Relaxed structures from a DFT study of the aqueous cleavage of the In-O bond of In(OH)F(H2O)-OIn(OH)2(H2O) (a cluster model of In2O3) by HF; 3 further explicit waters

They can include metastable forms and fragments. Learned potentials proposed many of the starting structures.

The reactants' complex (2 F, 14 H, 2 In and 9 O atoms, singlet), relaxed in B3LYP-D4 in a continuum of water:
27
pbc="F F F"
O 2.868 1.762 -1.938
In 1.433 0.438 -1.334
O 2.841 -1.183 -0.586
O 0.35 -1.008 -2.372
O 0.656 0.441 0.664
In -0.415 -1.355 1.263
O 1.426 -2.317 1.241
O -1.358 -0.055 2.76
F -1.532 -2.903 2.039
F -2.388 1.096 -0.911
O -1.54 -1.288 -0.605
O -0.207 1.889 -1.914
O -2.316 1.991 1.503
H 3.745 1.397 -1.744
H 2.345 -1.699 0.147
H -1.958 -0.37 -0.699
H 0.886 -1.807 -2.489
H 1.328 -3.281 1.222
H -1.744 0.779 2.316
H -2.089 -0.49 3.231
H 0.097 1.223 0.805
H -0.847 -1.294 -1.353
H 3.647 -0.829 -0.176
H -1.102 1.613 -1.521
H -0.042 2.796 -1.612
H -2.351 1.692 0.547
H -1.731 2.763 1.518

The products' complex (2 F, 14 H, 2 In and 9 O atoms, singlet), relaxed in B3LYP-D4 in a continuum of water:
27
pbc="F F F"
O -1.068 -1.74 3.245
In -0.533 -0.796 1.492
O 1.666 -0.581 1.913
O -0.604 1.298 1.483
O -0.072 -2.056 -0.114
In 1.562 0.909 -1.557
O 2.835 0.787 0.095
O 0.426 2.463 -0.487
F 2.638 1.782 -3.048
F -0.188 0.606 -2.639
O 1.71 -1.281 -1.683
O -2.694 -0.849 0.722
O -2.604 0.392 -1.611
H -0.325 -1.707 3.866
H 2.158 -0.03 1.193
H 2.559 -1.605 -1.339
H -1.526 1.585 1.562
H 3.021 1.673 0.443
H -0.29 2.841 -1.023
H -0.036 2.004 0.341
H -0.873 -2.289 -0.608
H 0.967 -1.658 -1.035
H 2.127 -1.433 1.964
H -3.313 -0.365 1.291
H -2.71 -0.382 -0.169
H -3.146 -0.019 -2.301
H -1.69 0.452 -1.994

An intermediate (2 F, 14 H, 2 In and 9 O atoms, singlet), relaxed in B3LYP-D4 in a continuum of water:
27
pbc="F F F"
O -0.881 -1.538 3.459
In -0.509 -0.349 1.833
O 1.658 0.077 2.273
O -0.859 1.695 1.609
O 0.243 -1.102 -0.005
In 1.167 0.273 -1.435
O 2.693 0.545 0.007
O 0.109 2.138 -0.732
F 2.085 1.312 -2.975
F -0.504 -0.14 -2.654
O 2.147 -1.629 -2.316
O -2.622 -0.775 1.079
O -2.783 0.138 -1.393
H -0.067 -1.637 3.976
H 1.777 0.833 2.869
H 3.042 -1.478 -2.665
H -1.811 1.881 1.627
H 3.086 1.427 -0.072
H -0.611 2.403 -1.326
H -0.318 2.009 0.193
H -0.449 -1.613 -0.453
H 2.242 -2.34 -1.66
H 2.132 0.323 1.378
H -2.715 -0.473 0.123
H -2.849 -1.718 1.09
H -3.471 -0.272 -1.938
H -1.932 0.011 -1.894
